Relaxed surfaces of CuZn3InS5 (P1)

Miller indices refer to the conventional cell with roughly a = 6.4 Å, b = 6.7 Å, c = 10.3 Å, alpha = 109.1°, beta = 90.0°, gamma = 90.0°. A slab's termination, or an adsorbate's site, needn't be the most stable one. Unless it was free, the lattice is the bulk crystal's, which may come from another functional.

A (01-1) slab (4 Cu, 4 In, 20 S and 12 Zn atoms), relaxed in r2SCAN with the first 16 atoms held:
40
Lattice="6.3209 0 0 0.001 10.1716 0 0 0 26.2057" pbc="T T F"
In 0.002 7.266 10.963
S 2.486 7.253 10.968
S 5.468 4.989 11.426
Cu 3.173 5.091 11.437
S 2.326 0.713 12.339
Zn 6.275 0.761 12.278
Zn 3.169 8.692 12.658
S 5.5 8.787 12.744
Zn 0.037 4.335 13.495
S 2.352 4.364 13.461
S 5.498 2.188 13.943
Zn 3.151 2.268 13.952
S 2.309 7.909 14.676
Cu 0.018 7.987 14.745
Zn 3.16 5.757 15.113
S 5.501 5.861 15.055
S 2.356 6.54 7.149
S 5.496 4.245 7.604
Zn 0.212 6.232 7.693
Zn 3.378 4.792 8.095
S 2.359 10.137 8.221
S 5.479 8.01 8.742
Zn 3.076 8.034 8.765
Cu 0.287 9.944 8.954
Zn 6.286 3.618 9.671
S 2.311 3.697 9.795
In 3.138 1.369 10.016
S 5.633 1.411 10.148
S 2.318 1.596 16.034
Zn 6.279 1.566 16.054
In 3.134 9.484 16.394
S 5.621 9.48 16.36
Cu 3.497 3.092 17.208
In 6.236 4.954 17.261
S 2.446 5.066 17.278
S 5.554 2.721 17.894
Zn 0.193 8.334 18.078
Zn 3.354 6.781 18.434
S 2.336 8.779 18.656
S 5.513 6.568 19.051

A (01-1) slab (4 Cu, 4 In, 20 S and 12 Zn atoms), relaxed in r2SCAN with the first 16 atoms held:
40
Lattice="6.3209 0 0 0.001 10.1716 0 0 0 26.1985" pbc="T T F"
S 2.329 8.706 11.124
Zn 6.278 8.754 11.064
Zn 3.171 6.514 11.443
S 5.502 6.609 11.53
S 2.354 2.186 12.246
Zn 0.039 2.157 12.28
S 5.5 0.01 12.728
Zn 3.153 0.09 12.737
S 2.311 5.731 13.461
Cu 0.02 5.809 13.531
S 5.503 3.683 13.84
Zn 3.163 3.578 13.898
Zn 0.003 9.458 14.798
S 2.343 9.567 14.814
S 5.654 7.248 15.206
In 3.174 7.277 15.181
S 2.342 7.934 7.118
S 5.54 5.745 7.459
Cu 0.239 7.705 7.799
Zn 3.417 6.194 8.011
S 2.38 1.642 8.362
In 3.097 9.531 8.801
S 5.621 9.432 8.919
Zn 0.284 1.328 9.004
In 0.015 5.125 9.673
S 2.504 5.031 9.79
Cu 3.147 2.814 10.166
S 5.452 2.842 10.235
In 0.003 2.935 16.051
S 2.499 2.865 16.069
S 5.474 0.642 16.513
Cu 3.158 0.627 16.623
Zn 3.396 4.544 17.284
Zn 6.223 6.565 17.392
S 2.339 6.576 17.464
S 5.545 4.395 17.893
Zn 0.307 9.769 18.223
Zn 3.441 8.442 18.519
S 2.378 0.189 18.725
S 5.554 7.976 19.074

A (010) slab (4 Cu, 4 In, 20 S and 12 Zn atoms), relaxed in r2SCAN with the first 16 atoms held:
40
Lattice="6.3209 0 0 0.0031 10.172 0 0 0 26.1165" pbc="T T F"
S 2.34 5.916 10.914
Zn 6.321 5.821 10.968
Cu 3.175 8.019 11.421
S 5.47 7.933 11.475
S 2.308 2.065 12.223
Cu 0.017 2.169 12.229
In 3.171 4.344 12.618
S 5.651 4.336 12.655
Zn 0.039 8.698 13.505
S 2.354 8.7 13.461
S 5.5 0.69 13.787
Zn 3.159 0.644 13.897
S 2.328 5.137 14.837
Zn 6.277 5.137 14.76
Zn 3.153 7.357 15.143
S 5.5 7.288 15.185
S 2.385 6.458 7.137
S 5.505 8.683 7.505
Zn 0.248 6.695 7.72
Zn 3.355 8.233 8.085
S 2.385 2.865 8.349
Zn 3.052 5.007 8.838
S 5.467 5.07 8.891
Zn 0.286 3.094 8.999
In 6.32 9.454 9.726
S 2.478 9.482 9.757
Zn 3.114 1.564 10.087
S 5.464 1.549 10.178
S 2.46 1.43 15.975
In 6.278 1.36 16.077
S 5.476 3.709 16.416
Zn 3.129 3.583 16.508
S 2.336 8.071 17.226
Cu 3.483 9.989 17.152
Zn 6.269 8.041 17.349
S 5.546 10.145 17.911
Cu 0.22 4.804 18.065
In 3.436 6.264 18.504
S 2.294 4.161 18.572
S 5.722 6.595 19.09

A (01-2) slab (6 Cu, 6 In, 30 S and 18 Zn atoms), relaxed in r2SCAN with the first 24 atoms held:
60
Lattice="6.3209 0 0 -0.001 13.8601 0 0 0 28.0508" pbc="T T F"
S 2.325 12.736 11.647
Zn 6.274 12.806 11.615
Zn 3.158 6.908 11.791
S 5.499 7.027 11.787
S 2.307 9.024 12.379
Cu 0.016 9.062 12.476
S 5.468 3.101 12.775
Cu 3.173 3.186 12.83
In 0.002 5.339 13.395
S 2.486 5.326 13.394
S 5.497 13.322 13.746
Zn 3.15 13.39 13.79
Zn 0.037 1.579 14.321
S 2.352 1.62 14.304
In 3.17 9.621 14.613
S 5.65 9.584 14.622
Zn -0.001 11.739 15.262
S 2.339 11.828 15.326
Zn 3.169 5.841 15.553
S 5.5 5.886 15.673
Zn 6.276 8.01 16.232
S 2.327 7.939 16.264
Zn 3.16 2.111 16.408
S 5.501 2.23 16.404
S 5.544 11.759 7.072
S 2.313 0 7.711
Zn 3.417 11.902 7.71
S 5.541 7.827 8.036
Cu 0.215 13.362 8.26
In 6.263 10.05 8.673
Cu 3.479 8.082 8.762
S 2.472 10.089 8.793
S 5.525 4.219 9.021
Zn 6.287 6.332 9.588
Zn 3.415 4.431 9.653
S 2.324 6.401 9.71
In 3.144 0.566 9.909
S 5.635 0.535 10.047
Zn 6.288 2.738 10.553
S 2.309 2.743 10.738
Zn 3.191 10.649 10.926
S 5.514 10.682 11.048
S 2.314 4.232 17.047
Cu 0.013 4.271 17.1
S 5.432 12.134 17.414
Cu 3.116 12.086 17.472
In 0.006 0.5 17.96
S 2.499 0.463 18.001
S 5.484 8.577 18.383
Zn 3.082 8.674 18.415
Zn 0.364 10.567 18.478
S 2.437 10.714 19.153
S 5.627 4.841 19.283
In 3.126 4.895 19.275
Zn 0.286 6.893 19.354
Zn 3.368 1.493 19.799
S 2.394 7.09 20.047
S 5.537 1.047 20.287
Zn 0.259 3.033 20.257
S 2.397 3.184 20.951

A (011) slab (6 Cu, 6 In, 30 S and 18 Zn atoms), relaxed in r2SCAN with the first 24 atoms held:
60
Lattice="6.3209 0 0 0.0051 13.861 0 0 0 27.9255" pbc="T T F"
S 2.33 13.412 11.522
Zn 6.279 13.377 11.453
Cu 3.174 5.365 11.787
S 5.469 5.313 11.874
S 2.339 3.262 12.289
Zn 6.32 3.201 12.381
S 5.502 8.973 12.605
Zn 3.161 8.981 12.724
Zn 0.038 6.916 13.336
S 2.353 6.898 13.295
Zn 3.172 12.781 13.646
S 5.503 12.9 13.596
In 0.005 10.644 14.23
S 2.489 10.644 14.243
In 3.17 2.634 14.521
S 5.65 2.644 14.558
S 2.307 0.424 15.203
Cu 0.016 0.52 15.162
Zn 3.152 6.464 15.404
S 5.499 6.423 15.473
S 2.327 4.348 16.139
Zn 6.276 4.313 16.07
Cu 3.176 10.163 16.403
S 5.471 10.11 16.491
S 5.476 0.574 7.138
S 2.355 12.185 7.579
Cu 3.374 0.306 7.775
S 5.513 4.221 7.942
Zn 0.244 12.768 8.072
Zn 6.263 2.108 8.606
Zn 3.393 4.049 8.612
S 2.308 2.091 8.698
S 5.56 8.141 8.849
Zn 3.47 7.908 9.533
S 2.445 5.869 9.634
In 6.262 5.913 9.552
In 3.207 11.737 9.791
S 5.685 11.688 9.976
Cu 0.009 9.515 10.497
S 2.312 9.53 10.614
Zn 3.158 1.625 10.79
S 5.499 1.635 10.878
S 2.357 8.042 16.943
Zn 0.013 7.992 16.967
S 5.464 13.651 17.187
Zn 3.14 13.803 17.336
S 2.338 11.719 17.901
Zn 0.032 11.634 18.033
In 0.239 1.66 18.189
S 5.493 3.838 18.246
Zn 3.107 3.745 18.307
S 2.515 1.555 18.908
In 3.109 7.316 19.209
S 5.639 7.418 19.171
Cu 0.366 5.449 19.257
Zn 3.404 10.763 19.634
S 2.419 5.123 19.988
Zn 0.228 9.276 20.151
S 5.529 11.263 20.163
S 2.385 9.092 20.798
